Relaxed structures from a DFT study of gaseous Si(OH)(OtBu)2; name: bis(tert-butoxo)(hydroxo)silicon

They can include metastable forms and fragments. An ion may have rearranged or come apart. Learned potentials proposed many of the starting structures.

The neutral form of Si(OH)(OtBu)2 (8 C, 19 H, 3 O and 1 Si atoms, doublet), relaxed in ωB97X-D3(BJ):
31
pbc="F F F"
Si 0.036 -1.369 -0.29
O -0.657 -2.177 -1.559
H -0.965 -3.07 -1.373
C 0.006 0.755 -3.069
C 1.02 0.667 -1.928
C 1.54 2.052 -1.548
C 2.179 -0.262 -2.297
O 0.335 0.171 -0.761
H -0.392 -0.242 -3.305
H -0.834 1.404 -2.777
H 0.475 1.175 -3.973
H 0.704 2.699 -1.24
H 2.053 2.525 -2.4
H 2.249 1.978 -0.709
H 2.874 -0.366 -1.45
H 2.735 0.143 -3.157
H 1.807 -1.261 -2.573
C -1.871 -1.34 3.161
C -1.061 -0.546 2.137
C -1.746 0.782 1.808
C 0.366 -0.314 2.64
O -1.046 -1.348 0.939
H -2.88 -1.542 2.772
H -1.963 -0.779 4.104
H -1.381 -2.303 3.372
H -2.76 0.598 1.422
H -1.174 1.324 1.04
H -1.821 1.412 2.708
H 0.95 0.26 1.904
H 0.871 -1.276 2.82
H 0.351 0.253 3.583

The cation of Si(OH)(OtBu)2 (8 C, 19 H, 3 O and 1 Si atoms, charge +1, singlet), relaxed in ωB97X-D3(BJ):
31
pbc="F F F"
Si -0.852 -0.848 0.34
O -1.342 -2.191 1.025
H -2.268 -2.469 1.032
C 1.683 -1.228 2.458
C 1.896 -1.125 0.955
C 3.017 -0.166 0.59
C 2.046 -2.482 0.285
O 0.66 -0.485 0.38
H 2.586 -1.644 2.927
H 0.843 -1.899 2.699
H 1.499 -0.236 2.897
H 3.97 -0.556 0.975
H 2.844 0.826 1.034
H 3.101 -0.06 -0.502
H 1.206 -3.148 0.534
H 2.97 -2.963 0.638
H 2.118 -2.372 -0.808
C -0.951 1.145 -2.287
C -1.857 1.36 -1.084
C -1.306 2.388 -0.108
C -3.296 1.643 -1.481
O -1.924 0.049 -0.347
H -1.338 0.342 -2.931
H -0.91 2.068 -2.884
H 0.078 0.903 -1.975
H -1.285 3.377 -0.59
H -1.945 2.461 0.786
H -0.276 2.141 0.195
H -3.341 2.595 -2.031
H -3.938 1.726 -0.592
H -3.687 0.848 -2.131

The anion of Si(OH)(OtBu)2 (8 C, 19 H, 3 O and 1 Si atoms, charge -1, singlet), relaxed in ωB97X-D3(BJ):
31
pbc="F F F"
Si 0.212 0.183 1.686
O 1.587 0.982 2.34
H 1.874 1.675 1.73
C -2.35 2.982 0.425
C -1.524 1.735 0.069
C -0.888 1.914 -1.32
C -2.447 0.505 0.055
O -0.505 1.631 1.035
H -1.69 3.863 0.467
H -2.811 2.854 1.417
H -3.146 3.169 -0.318
H -0.252 1.045 -1.538
H -0.25 2.814 -1.322
H -1.656 2.024 -2.107
H -1.881 -0.397 -0.219
H -2.878 0.338 1.055
H -3.268 0.645 -0.671
C 0.284 -2.691 -0.094
C 1.399 -1.63 -0.104
C 2.465 -1.986 0.946
C 2.049 -1.585 -1.496
O 0.861 -0.35 0.131
H -0.22 -2.684 0.885
H -0.465 -2.453 -0.867
H 0.684 -3.702 -0.291
H 3.236 -1.199 0.978
H 2.009 -2.039 1.947
H 2.944 -2.955 0.716
H 1.296 -1.306 -2.25
H 2.485 -2.561 -1.774
H 2.845 -0.823 -1.511
